Relaxed structures from a DFT study of Nb on Mo's site beside an adatom of H in free-standing monolayer 2H-MoS2

They can include metastable forms and reference structures, such as a clean host or a free molecule. Learned potentials proposed many of the starting structures, and made any amorphous part.

A slab (HMo35NbS72, charge +2), relaxed in r2SCAN+rVV10:
109
Lattice="19.0338 0 0 -9.5169 16.4837 0 0 0 19" pbc="T T F"
S 3.174 1.832 7.31
S 6.349 1.832 7.298
S 9.517 1.83 7.296
S 12.682 1.83 7.306
S 15.848 1.835 7.315
S 0.005 1.879 7.293
S -1.594 4.592 7.305
S 1.593 4.599 7.301
S 4.761 4.581 7.298
S 7.93 4.578 7.295
S 11.1 4.577 7.296
S 14.268 4.579 7.3
S -3.174 7.33 7.295
S 0.001 7.333 7.296
S 3.174 7.333 7.295
S 6.345 7.325 7.297
S 9.514 7.323 7.297
S 12.686 7.324 7.296
S -4.756 10.068 7.295
S -1.584 10.074 7.294
S 1.588 10.076 7.295
S 4.755 10.067 7.298
S 7.927 10.067 7.306
S 11.101 10.066 7.301
S -6.337 12.806 7.305
S -3.165 12.816 7.295
S 0.004 12.819 7.295
S 3.171 12.819 7.302
S 6.333 12.798 7.31
S 9.514 12.805 7.315
S -7.885 15.547 7.292
S -4.737 15.562 7.301
S -1.579 15.565 7.294
S 1.58 15.566 7.297
S 4.733 15.567 7.31
S 7.891 15.544 7.365
Mo 6.359 0 8.85
Mo 7.934 2.747 8.849
Mo 6.346 5.496 8.85
Mo 9.514 5.491 8.85
Mo -1.585 8.245 8.848
Mo 1.586 8.248 8.849
Mo 14.274 8.24 8.849
Mo -3.169 10.987 8.848
Mo 0.001 10.988 8.848
Mo -1.579 13.732 8.849
Nb 0.048 0.025 8.865
Mo 15.792 0.019 8.878
Mo 4.761 2.747 8.851
Mo 11.095 2.75 8.853
Mo -1.595 2.766 8.86
Mo 1.595 2.779 8.858
Mo 14.265 2.753 8.862
Mo 0 5.506 8.852
Mo 3.181 5.506 8.851
Mo 12.685 5.494 8.851
Mo 15.852 5.506 8.852
Mo 4.756 8.239 8.852
Mo 7.93 8.233 8.854
Mo 11.101 8.236 8.851
Mo -6.338 10.975 8.853
Mo 3.171 10.985 8.853
Mo 6.332 10.971 8.863
Mo 9.517 10.975 8.862
Mo -7.92 13.719 8.86
Mo -4.747 13.728 8.852
Mo 1.582 13.736 8.853
Mo 4.749 13.73 8.862
Mo 7.914 13.667 8.879
Mo -6.311 16.475 8.857
Mo -0.002 16.481 8.851
Mo 3.151 16.481 8.862
S 3.181 1.836 10.401
S 6.351 1.832 10.402
S 9.513 1.831 10.405
S 12.672 1.837 10.412
S 0.008 1.893 10.431
S 15.844 1.857 10.418
S -1.593 4.599 10.404
S 1.595 4.605 10.404
S 4.763 4.582 10.402
S 7.93 4.578 10.403
S 11.098 4.58 10.405
S 14.266 4.589 10.408
S -3.173 7.333 10.404
S 0 7.336 10.404
S 3.172 7.333 10.405
S 6.343 7.321 10.406
S 9.516 7.319 10.406
S 12.688 7.324 10.403
S -4.752 10.067 10.404
S -1.584 10.074 10.402
S 1.584 10.075 10.405
S 4.747 10.06 10.413
S 7.927 10.055 10.413
S 11.109 10.059 10.408
S -6.33 12.804 10.403
S -3.162 12.814 10.403
S 0 12.816 10.404
S 3.162 12.814 10.41
S 6.316 12.784 10.426
S 9.531 12.791 10.419
S -7.871 15.543 10.432
S 7.888 15.543 10.361
S -4.731 15.56 10.403
S -1.58 15.563 10.404
S 1.57 15.563 10.412
S 4.713 15.56 10.425
H 7.766 15.478 11.708

A slab (HMo35NbS72, charge +2, net moment 2 μB), relaxed in r2SCAN+rVV10:
109
Lattice="19.0338 0 0 -9.5169 16.4837 0 0 0 19" pbc="T T F"
S 3.166 1.83 7.749
S 6.349 1.834 7.729
S 9.523 1.831 7.731
S -1.594 4.584 7.742
S 1.591 4.601 7.73
S 4.763 4.579 7.729
S 7.931 4.577 7.728
S 11.104 4.575 7.732
S 14.275 4.567 7.742
S -3.173 7.327 7.728
S 0.002 7.33 7.728
S 3.175 7.332 7.727
S 6.346 7.327 7.728
S 9.516 7.322 7.729
S 12.688 7.32 7.728
S -4.756 10.069 7.727
S -1.584 10.075 7.726
S 1.591 10.079 7.728
S 4.76 10.073 7.737
S 7.925 10.07 7.742
S 11.101 10.07 7.735
S -6.347 12.813 7.744
S -3.167 12.82 7.729
S 0.009 12.822 7.73
S 3.179 12.824 7.746
S -4.739 15.56 7.731
S -1.578 15.567 7.73
S 1.593 15.572 7.742
S 12.69 1.827 7.751
S 15.856 1.808 7.784
S 0 1.865 7.75
S 6.344 12.815 7.769
S 9.504 12.818 7.769
S 7.886 15.539 7.803
S -7.909 15.557 7.754
S 4.765 15.577 7.785
Nb -0.01 0.014 9.339
Mo 6.355 0.002 9.286
Mo 9.518 0.002 9.29
Mo 12.673 0.005 9.318
Mo 4.76 2.748 9.287
Mo 7.934 2.747 9.285
Mo 11.099 2.747 9.296
Mo 14.265 2.749 9.315
Mo -1.591 2.769 9.314
Mo 1.597 2.796 9.302
Mo -3.177 5.504 9.292
Mo 0.001 5.505 9.289
Mo 3.18 5.504 9.285
Mo 6.346 5.495 9.283
Mo 9.518 5.492 9.284
Mo 12.685 5.494 9.288
Mo -4.756 8.241 9.283
Mo -1.587 8.246 9.282
Mo 1.587 8.246 9.283
Mo 4.761 8.239 9.287
Mo 7.929 8.235 9.289
Mo 11.103 8.233 9.284
Mo -6.338 10.978 9.289
Mo -3.169 10.985 9.282
Mo 0.004 10.99 9.283
Mo 3.17 10.986 9.293
Mo 6.338 10.973 9.308
Mo 9.517 10.972 9.301
Mo -4.75 13.731 9.29
Mo -1.581 13.735 9.285
Mo 1.585 13.734 9.296
Mo 4.754 13.726 9.321
Mo 11.11 13.719 9.312
Mo -6.301 16.469 9.299
Mo 7.915 13.693 9.351
Mo 6.327 16.482 9.365
S 3.18 1.837 10.842
S 6.351 1.835 10.841
S 9.512 1.832 10.847
S 4.765 4.582 10.84
S 7.93 4.578 10.839
S 11.098 4.584 10.845
S -3.172 7.337 10.842
S 0.001 7.337 10.84
S 3.172 7.331 10.841
S 6.345 7.321 10.843
S 9.519 7.318 10.841
S 12.689 7.325 10.84
S -4.75 10.066 10.841
S -1.585 10.074 10.838
S 1.582 10.072 10.844
S 11.112 10.057 10.845
S -6.328 12.801 10.85
S -3.163 12.815 10.841
S -0.001 12.816 10.845
S -1.583 15.565 10.842
S 12.669 1.841 10.867
S 0.015 1.904 10.886
S 15.855 1.88 10.878
S -1.591 4.609 10.853
S 1.597 4.616 10.851
S 14.269 4.594 10.852
S 4.748 10.056 10.853
S 7.929 10.05 10.855
S 3.155 12.806 10.86
S 6.32 12.781 10.885
S 9.538 12.772 10.871
S 4.69 15.541 10.892
S -7.864 15.551 10.879
S -4.725 15.558 10.85
S 1.564 15.565 10.858
S 8.042 15.449 11.047
H 6.75 15.992 11.274

A slab (HMo35NbS72, charge +2, net moment 2 μB), relaxed in r2SCAN+rVV10:
109
Lattice="19.0338 0 0 -9.5169 16.4837 0 0 0 19" pbc="T T F"
S 3.18 1.836 7.308
S 6.351 1.829 7.299
S 9.515 1.832 7.299
S 12.685 1.833 7.309
S 15.85 1.832 7.317
S 0.001 1.882 7.29
S -1.591 4.595 7.304
S 1.594 4.592 7.302
S 4.76 4.583 7.299
S 7.934 4.58 7.296
S 11.101 4.575 7.299
S 14.266 4.58 7.303
S -3.174 7.327 7.298
S -0.001 7.333 7.297
S 3.176 7.334 7.295
S 6.346 7.322 7.299
S 9.513 7.324 7.299
S 12.689 7.325 7.298
S -4.758 10.07 7.298
S -1.581 10.075 7.295
S 1.588 10.073 7.298
S 4.754 10.069 7.301
S 7.93 10.068 7.309
S 11.102 10.064 7.303
S -6.334 12.809 7.306
S -3.165 12.814 7.297
S 0.001 12.821 7.298
S 3.173 12.821 7.306
S 6.333 12.797 7.312
S 9.512 12.807 7.317
S -7.886 15.543 7.289
S -4.742 15.566 7.303
S -1.577 15.566 7.296
S 1.582 15.565 7.301
S 4.732 15.567 7.311
S 7.896 15.549 7.365
Nb 0.061 0.033 8.871
Mo 3.196 -0.001 8.862
Mo 9.518 0 8.856
Mo 12.668 0 8.868
Mo 15.787 0.015 8.885
Mo 11.095 2.746 8.859
Mo -1.597 2.774 8.865
Mo 1.598 2.767 8.861
Mo 4.768 2.751 8.855
Mo 7.93 2.75 8.854
Mo 14.27 2.755 8.867
Mo 0.003 5.507 8.856
Mo 3.177 5.509 8.854
Mo 6.348 5.491 8.854
Mo 9.517 5.494 8.855
Mo 12.683 5.498 8.856
Mo 15.853 5.5 8.857
Mo -4.756 8.242 8.854
Mo -1.588 8.248 8.853
Mo 1.587 8.242 8.854
Mo 4.759 8.241 8.856
Mo 7.927 8.234 8.859
Mo 11.103 8.232 8.856
Mo -3.167 10.984 8.853
Mo 0.003 10.99 8.853
Mo 3.168 10.986 8.859
Mo 6.334 10.969 8.868
Mo 9.522 10.979 8.867
Mo 12.692 10.977 8.857
Mo -7.916 13.714 8.866
Mo -4.744 13.731 8.856
Mo -1.584 13.735 8.854
Mo 1.582 13.733 8.859
Mo 4.753 13.732 8.869
Mo 7.91 13.665 8.885
Mo -3.157 16.48 8.854
S 3.188 1.84 10.411
S 6.352 1.83 10.41
S 9.51 1.833 10.413
S 12.676 1.84 10.42
S 0.005 1.897 10.441
S 15.847 1.855 10.426
S -1.59 4.603 10.414
S 1.596 4.599 10.411
S 4.761 4.584 10.409
S 7.933 4.58 10.411
S 11.099 4.579 10.413
S 14.265 4.591 10.416
S -3.172 7.331 10.41
S -0.002 7.336 10.41
S 3.174 7.333 10.413
S 6.344 7.318 10.413
S 9.515 7.32 10.413
S 12.691 7.326 10.412
S -4.754 10.068 10.411
S -1.582 10.075 10.41
S 1.584 10.071 10.412
S 4.745 10.06 10.42
S 7.931 10.057 10.42
S 11.11 10.056 10.416
S -6.325 12.805 10.413
S -3.163 12.812 10.411
S -0.003 12.818 10.412
S 3.164 12.815 10.418
S 6.316 12.782 10.435
S 9.53 12.793 10.428
S -7.869 15.539 10.443
S 7.896 15.548 10.363
S -4.735 15.565 10.411
S -1.579 15.565 10.412
S 1.57 15.562 10.419
S 4.71 15.56 10.436
H 7.771 15.479 11.711

A slab (HMo35NbS72, charge +1, net moment 1 μB), relaxed in r2SCAN+rVV10:
109
Lattice="19.0338 0 0 -9.5169 16.4837 0 0 0 19" pbc="T T F"
S 3.176 1.833 7.315
S 6.35 1.832 7.304
S 9.517 1.831 7.305
S 12.683 1.831 7.315
S 15.848 1.837 7.321
S 0.005 1.88 7.296
S -1.593 4.592 7.311
S 1.593 4.599 7.307
S 4.762 4.581 7.305
S 7.931 4.579 7.304
S 11.101 4.578 7.306
S 14.269 4.58 7.309
S -3.174 7.33 7.303
S 0.001 7.333 7.303
S 3.174 7.333 7.303
S 6.346 7.325 7.305
S 9.515 7.323 7.306
S 12.687 7.324 7.305
S -4.755 10.068 7.303
S -1.583 10.074 7.302
S 1.588 10.076 7.303
S 4.755 10.067 7.307
S 7.927 10.067 7.315
S 11.102 10.066 7.309
S -6.336 12.807 7.311
S -3.164 12.816 7.302
S 0.004 12.819 7.303
S 3.171 12.819 7.311
S 6.333 12.799 7.316
S 9.516 12.804 7.321
S -7.884 15.546 7.295
S -4.737 15.562 7.306
S -1.578 15.565 7.302
S 1.581 15.567 7.307
S 4.734 15.567 7.316
S 7.892 15.545 7.361
Nb 0.05 0.025 8.871
Mo 6.358 -0.001 8.858
Mo 15.794 0.019 8.884
Mo 4.763 2.748 8.859
Mo 7.933 2.747 8.859
Mo 11.096 2.749 8.864
Mo -1.595 2.767 8.868
Mo 1.595 2.778 8.864
Mo 14.266 2.754 8.871
Mo -3.179 5.506 8.862
Mo 0.001 5.506 8.861
Mo 3.18 5.506 8.859
Mo 6.346 5.495 8.859
Mo 9.515 5.492 8.86
Mo 12.685 5.496 8.862
Mo -4.758 8.24 8.859
Mo -1.585 8.246 8.858
Mo 1.586 8.248 8.859
Mo 4.757 8.239 8.862
Mo 7.931 8.234 8.864
Mo 11.102 8.236 8.862
Mo -6.337 10.977 8.862
Mo -3.168 10.987 8.857
Mo 0.002 10.988 8.858
Mo 3.171 10.985 8.864
Mo 6.333 10.973 8.873
Mo 9.519 10.975 8.871
Mo -7.92 13.718 8.868
Mo -4.746 13.728 8.86
Mo -1.579 13.733 8.858
Mo 1.582 13.735 8.863
Mo 4.75 13.73 8.871
Mo 7.916 13.668 8.885
Mo -6.311 16.476 8.864
Mo -0.002 16.482 8.861
Mo 3.153 16.481 8.872
S 3.182 1.836 10.41
S 6.35 1.831 10.412
S 9.512 1.831 10.417
S 12.674 1.836 10.424
S 0.009 1.893 10.44
S 15.847 1.857 10.428
S -1.591 4.599 10.415
S 1.595 4.604 10.415
S 4.762 4.581 10.413
S 7.93 4.577 10.414
S 11.098 4.58 10.418
S 14.268 4.59 10.42
S -3.172 7.334 10.415
S 0 7.335 10.415
S 3.172 7.332 10.416
S 6.343 7.321 10.417
S 9.517 7.319 10.418
S 12.689 7.325 10.416
S -4.751 10.068 10.415
S -1.584 10.074 10.413
S 1.583 10.074 10.417
S 4.747 10.06 10.424
S 7.928 10.057 10.424
S 11.111 10.06 10.419
S -6.329 12.805 10.415
S -3.163 12.815 10.414
S 0 12.816 10.416
S 3.162 12.814 10.421
S 6.319 12.786 10.436
S 9.533 12.793 10.428
S -7.87 15.543 10.44
S 7.892 15.545 10.361
S -4.731 15.561 10.414
S -1.581 15.563 10.415
S 1.57 15.564 10.423
S 4.716 15.561 10.435
H 7.76 15.473 11.705

A slab (HMo35NbS72, charge +1, net moment 1 μB), relaxed in r2SCAN+rVV10:
109
Lattice="19.0338 0 0 -9.5169 16.4837 0 0 0 19" pbc="T T F"
S 6.348 1.831 7.742
S 9.516 1.831 7.73
S 12.69 1.833 7.731
S 15.868 1.828 7.749
S 0.002 1.855 7.748
S -1.587 4.589 7.738
S 1.596 4.582 7.743
S 4.762 4.575 7.739
S 7.933 4.579 7.73
S 11.106 4.577 7.728
S 14.275 4.578 7.732
S -3.171 7.33 7.729
S 0 7.328 7.73
S 3.175 7.329 7.729
S 6.348 7.324 7.729
S 9.518 7.324 7.73
S 12.69 7.327 7.73
S -4.759 10.074 7.735
S -1.589 10.079 7.73
S 1.585 10.074 7.727
S 4.757 10.07 7.729
S 7.936 10.073 7.738
S 11.106 10.071 7.742
S -3.181 12.826 7.745
S -0.006 12.821 7.73
S 3.17 12.82 7.73
S 6.346 12.811 7.742
S -1.586 15.568 7.735
S 1.583 15.565 7.729
S 4.749 15.564 7.738
S 7.912 15.555 7.748
S 3.178 1.827 7.767
S -6.351 12.819 7.764
S 9.524 12.818 7.767
S -7.888 15.543 7.79
S -4.759 15.574 7.763
Mo 3.202 0.021 9.343
Mo 6.359 0.001 9.302
Mo 12.68 0.003 9.286
Mo 11.101 2.745 9.284
Mo 14.278 2.746 9.29
Mo -1.594 2.775 9.303
Mo 1.599 2.762 9.311
Mo 4.772 2.751 9.306
Mo 7.937 2.753 9.289
Mo 0.005 5.502 9.291
Mo 3.179 5.508 9.291
Mo 6.347 5.494 9.287
Mo 9.522 5.492 9.284
Mo 12.69 5.498 9.284
Mo 15.855 5.501 9.287
Mo -4.754 8.239 9.286
Mo -1.586 8.25 9.284
Mo 1.584 8.244 9.284
Mo 4.762 8.24 9.284
Mo 7.933 8.24 9.287
Mo 11.102 8.234 9.289
Mo -6.338 10.977 9.302
Mo -3.174 10.987 9.292
Mo 0.001 10.988 9.284
Mo 3.17 10.99 9.283
Mo 6.336 10.977 9.29
Mo 9.521 10.976 9.306
Mo -4.755 13.734 9.312
Mo -1.585 13.739 9.292
Mo 1.58 13.732 9.284
Mo 4.755 13.728 9.291
Mo 7.924 13.718 9.311
Mo 11.099 13.7 9.343
Nb -9.51 16.48 9.329
Mo 0.005 16.482 9.286
Mo 6.317 16.476 9.303
S 9.521 1.831 10.841
S 12.684 1.833 10.841
S 15.853 1.836 10.848
S -1.593 4.606 10.847
S 4.767 4.592 10.848
S 7.937 4.583 10.842
S 11.106 4.577 10.838
S 14.271 4.582 10.841
S -3.17 7.331 10.841
S 0 7.335 10.841
S 3.174 7.336 10.842
S 6.347 7.325 10.841
S 9.517 7.319 10.842
S 12.691 7.322 10.841
S -4.749 10.06 10.85
S -1.583 10.075 10.842
S 1.586 10.074 10.839
S 4.751 10.067 10.842
S 7.924 10.059 10.848
S 0 12.817 10.842
S 3.164 12.816 10.841
S -1.57 15.567 10.85
S 1.583 15.564 10.841
S 4.732 15.561 10.847
S 6.364 1.838 10.854
S -0.002 1.908 10.883
S 3.192 1.864 10.875
S 1.596 4.604 10.852
S 11.107 10.053 10.854
S -6.323 12.78 10.873
S -3.162 12.815 10.854
S 6.328 12.799 10.851
S 9.498 12.788 10.875
S 7.864 15.531 10.883
S -4.712 15.57 10.873
S -7.754 15.467 11.02
H -8.965 16.175 11.273

A slab (HMo35NbS72), relaxed in r2SCAN+rVV10:
109
Lattice="19.0338 0 0 -9.5169 16.4837 0 0 0 19" pbc="T T F"
S 3.175 1.832 7.323
S 6.346 1.831 7.314
S 9.515 1.831 7.314
S 12.684 1.831 7.321
S 15.853 1.84 7.326
S 0.006 1.88 7.298
S -1.59 4.59 7.318
S 1.592 4.593 7.314
S 4.76 4.579 7.314
S 7.93 4.578 7.313
S 11.101 4.578 7.315
S 14.271 4.581 7.318
S -3.172 7.329 7.312
S 0.001 7.33 7.312
S 3.173 7.33 7.311
S 6.345 7.324 7.314
S 9.516 7.323 7.315
S 12.689 7.325 7.314
S -4.755 10.07 7.312
S -1.584 10.074 7.311
S 1.586 10.074 7.311
S 4.755 10.067 7.315
S 7.929 10.068 7.322
S 11.104 10.067 7.318
S -6.336 12.811 7.318
S -3.168 12.818 7.312
S 0.001 12.819 7.311
S 3.17 12.818 7.317
S 6.336 12.801 7.319
S 9.521 12.807 7.326
S -7.885 15.547 7.298
S -4.743 15.565 7.314
S -1.582 15.565 7.311
S 1.58 15.567 7.315
S 4.738 15.569 7.318
S 7.9 15.549 7.354
Nb 0.053 0.03 8.881
Mo 9.514 -0.001 8.87
Mo 15.801 0.019 8.887
Mo 4.763 2.749 8.871
Mo 7.931 2.747 8.869
Mo 11.098 2.748 8.873
Mo -1.595 2.766 8.878
Mo 1.597 2.772 8.876
Mo 14.268 2.755 8.879
Mo -3.176 5.504 8.872
Mo 0.002 5.505 8.871
Mo 3.176 5.504 8.87
Mo 6.345 5.493 8.87
Mo 9.515 5.493 8.87
Mo 12.685 5.496 8.871
Mo -4.757 8.242 8.869
Mo -1.585 8.245 8.868
Mo 1.587 8.245 8.868
Mo 4.757 8.239 8.87
Mo 7.93 8.235 8.873
Mo 11.103 8.237 8.871
Mo -6.337 10.98 8.872
Mo -3.168 10.987 8.868
Mo 0.001 10.989 8.867
Mo 3.17 10.985 8.871
Mo 6.334 10.975 8.878
Mo 9.521 10.977 8.879
Mo -7.918 13.718 8.878
Mo -4.748 13.732 8.871
Mo -1.582 13.734 8.868
Mo 1.582 13.735 8.871
Mo 4.752 13.732 8.875
Mo 7.918 13.673 8.887
Mo -6.317 16.479 8.876
Mo -3.161 16.481 8.87
Mo 3.155 16.48 8.878
S 3.181 1.836 10.426
S 6.348 1.831 10.426
S 9.512 1.831 10.427
S 12.677 1.835 10.432
S 15.85 1.856 10.436
S -1.589 4.597 10.429
S 1.594 4.599 10.429
S 4.76 4.581 10.426
S 7.93 4.577 10.426
S 11.099 4.58 10.427
S 14.27 4.59 10.429
S -3.171 7.333 10.427
S 0.001 7.333 10.426
S 3.171 7.33 10.427
S 6.343 7.321 10.427
S 9.517 7.321 10.427
S 12.69 7.326 10.426
S -4.751 10.069 10.427
S -1.584 10.074 10.424
S 1.583 10.073 10.426
S 4.748 10.061 10.431
S 7.928 10.06 10.432
S 11.111 10.062 10.429
S -6.329 12.807 10.429
S -3.165 12.816 10.426
S -0.001 12.817 10.426
S 3.164 12.815 10.428
S 6.322 12.791 10.44
S 9.533 12.797 10.436
S 7.898 15.548 10.36
S -4.736 15.563 10.429
S -1.582 15.564 10.427
S 1.571 15.563 10.43
S 4.722 15.562 10.44
S 0.01 1.894 10.457
S -7.871 15.544 10.457
H 7.746 15.46 11.702

A slab (HMo35NbS72), relaxed in r2SCAN+rVV10:
109
Lattice="19.0338 0 0 -9.5169 16.4837 0 0 0 19" pbc="T T F"
S 9.518 1.831 7.742
S 12.691 1.83 7.743
S -1.588 4.583 7.749
S 7.933 4.578 7.743
S 11.105 4.577 7.74
S 14.277 4.577 7.743
S -3.172 7.328 7.74
S 0 7.327 7.742
S 3.173 7.328 7.741
S 6.346 7.325 7.742
S 9.519 7.324 7.743
S 12.69 7.325 7.742
S -4.758 10.073 7.747
S -1.589 10.076 7.742
S 1.584 10.074 7.739
S 4.757 10.071 7.741
S -0.004 12.821 7.742
S 3.171 12.82 7.742
S -1.586 15.567 7.747
S 1.584 15.566 7.74
S 4.753 15.567 7.749
S 3.176 1.826 7.777
S 6.346 1.831 7.754
S 15.865 1.829 7.758
S 0.002 1.857 7.754
S 1.592 4.582 7.754
S 4.761 4.576 7.75
S 7.934 10.072 7.75
S 11.104 10.072 7.754
S -6.351 12.818 7.773
S -3.182 12.825 7.756
S 6.344 12.813 7.754
S 9.523 12.82 7.777
S -7.892 15.545 7.794
S -4.759 15.574 7.772
S 7.91 15.553 7.754
Nb -0.002 0.001 9.338
Mo 6.36 0.001 9.313
Mo 9.52 -0.001 9.299
Mo 15.841 -0.001 9.315
Mo 7.936 2.749 9.302
Mo 11.104 2.747 9.297
Mo 14.273 2.748 9.303
Mo -1.596 2.764 9.316
Mo 1.601 2.765 9.323
Mo 4.767 2.752 9.317
Mo -3.174 5.502 9.299
Mo 0 5.502 9.304
Mo 3.177 5.504 9.304
Mo 6.349 5.496 9.3
Mo 9.52 5.493 9.297
Mo 12.69 5.493 9.297
Mo -4.757 8.239 9.299
Mo -1.587 8.245 9.297
Mo 1.586 8.245 9.297
Mo 4.758 8.242 9.297
Mo 7.932 8.237 9.3
Mo 11.104 8.236 9.302
Mo -3.172 10.988 9.304
Mo -0.001 10.989 9.297
Mo 3.169 10.987 9.297
Mo 6.339 10.98 9.304
Mo 9.517 10.978 9.317
Mo 12.695 10.975 9.313
Mo -4.757 13.736 9.323
Mo -1.585 13.736 9.304
Mo 1.583 13.735 9.297
Mo 4.752 13.732 9.303
Mo 7.923 13.714 9.323
Mo 3.165 16.481 9.299
Mo 3.201 0.016 9.352
Mo 11.102 13.703 9.352
S 6.361 1.837 10.866
S 9.523 1.831 10.855
S 12.685 1.831 10.855
S 15.851 1.837 10.865
S -0.002 1.909 10.899
S 3.189 1.861 10.887
S -1.594 4.6 10.862
S 1.593 4.603 10.865
S 4.766 4.592 10.862
S 7.936 4.581 10.855
S 11.105 4.577 10.853
S 14.274 4.582 10.855
S -3.171 7.33 10.855
S 0 7.334 10.855
S 3.173 7.334 10.856
S 6.345 7.326 10.855
S 9.518 7.32 10.855
S 12.692 7.32 10.855
S -4.749 10.061 10.862
S -1.583 10.073 10.855
S 1.584 10.074 10.853
S 4.751 10.068 10.856
S 7.923 10.06 10.862
S 11.106 10.056 10.866
S -6.324 12.781 10.884
S -3.163 12.815 10.866
S 0.002 12.818 10.855
S 3.165 12.816 10.855
S 6.326 12.802 10.865
S 9.499 12.791 10.887
S 7.863 15.53 10.898
S -4.714 15.57 10.884
S -1.571 15.566 10.862
S 1.583 15.565 10.855
S 4.736 15.564 10.862
S -7.763 15.471 11.024
H -8.982 16.182 11.261

A slab (HMo35NbS72), relaxed in r2SCAN+rVV10:
109
Lattice="19.0338 0 0 -9.5169 16.4837 0 0 0 19" pbc="T T F"
S 6.345 1.83 7.745
S 9.519 1.831 7.748
S 1.59 4.587 7.748
S 4.758 4.578 7.744
S 7.93 4.577 7.743
S 11.103 4.574 7.748
S -3.172 7.326 7.743
S 0.002 7.329 7.742
S 3.174 7.33 7.742
S 6.344 7.325 7.744
S 9.515 7.323 7.745
S 12.69 7.322 7.744
S -4.757 10.073 7.743
S -1.583 10.075 7.741
S 1.59 10.076 7.744
S -3.17 12.821 7.744
S 0.006 12.823 7.746
S -4.751 15.566 7.749
S -1.581 15.567 7.744
S 3.17 1.831 7.758
S 12.692 1.827 7.766
S 15.861 1.809 7.796
S -0.002 1.864 7.753
S -1.589 4.583 7.756
S 14.276 4.57 7.757
S 4.76 10.073 7.753
S 7.927 10.072 7.758
S 11.102 10.071 7.75
S -6.347 12.817 7.758
S 3.18 12.823 7.762
S 6.347 12.817 7.781
S 9.507 12.821 7.784
S 7.898 15.545 7.814
S -7.911 15.554 7.756
S 1.592 15.57 7.757
S 4.767 15.576 7.796
Mo 3.195 0 9.315
Mo 9.515 -0.001 9.305
Mo 12.675 0.002 9.33
Mo 4.762 2.749 9.303
Mo 7.931 2.747 9.3
Mo 11.099 2.747 9.31
Mo 14.268 2.75 9.328
Mo -1.59 2.768 9.327
Mo 1.597 2.769 9.316
Mo -3.173 5.503 9.307
Mo 0.003 5.505 9.304
Mo 3.176 5.504 9.3
Mo 6.345 5.493 9.299
Mo 9.515 5.492 9.3
Mo 12.687 5.494 9.303
Mo -4.757 8.242 9.299
Mo -1.584 8.246 9.298
Mo 1.588 8.245 9.299
Mo 4.758 8.239 9.302
Mo 7.929 8.235 9.304
Mo 11.104 8.236 9.301
Mo -6.338 10.982 9.305
Mo -3.168 10.988 9.298
Mo 0.002 10.989 9.299
Mo 3.171 10.985 9.309
Mo 6.338 10.977 9.323
Mo 9.518 10.973 9.316
Mo -4.751 13.733 9.306
Mo -1.582 13.735 9.3
Mo 1.585 13.735 9.311
Mo 4.755 13.726 9.335
Mo 11.111 13.719 9.327
Mo -3.164 16.481 9.301
Nb 0.015 0.023 9.351
Mo 7.917 13.695 9.364
Mo 6.329 16.482 9.374
S 3.184 1.838 10.863
S 6.347 1.831 10.856
S 9.509 1.832 10.861
S 12.673 1.841 10.88
S 0.013 1.902 10.909
S 15.859 1.878 10.89
S -1.586 4.607 10.868
S 1.596 4.602 10.863
S 4.761 4.582 10.856
S 7.929 4.577 10.855
S 11.098 4.583 10.86
S 14.27 4.595 10.866
S -3.171 7.335 10.857
S 0.002 7.336 10.857
S 3.172 7.329 10.858
S 6.343 7.319 10.858
S 9.518 7.32 10.857
S 12.691 7.326 10.856
S -4.751 10.069 10.857
S -1.584 10.074 10.855
S 1.582 10.07 10.859
S 4.748 10.058 10.868
S 7.931 10.053 10.87
S 11.113 10.058 10.862
S -6.327 12.806 10.868
S -3.165 12.816 10.857
S -0.003 12.816 10.859
S 3.157 12.806 10.874
S 6.322 12.783 10.901
S 9.539 12.777 10.887
S -7.867 15.548 10.904
S 4.693 15.543 10.905
S -4.737 15.565 10.863
S -1.585 15.565 10.859
S 1.565 15.564 10.871
S 8.05 15.457 11.048
H 6.748 15.99 11.259
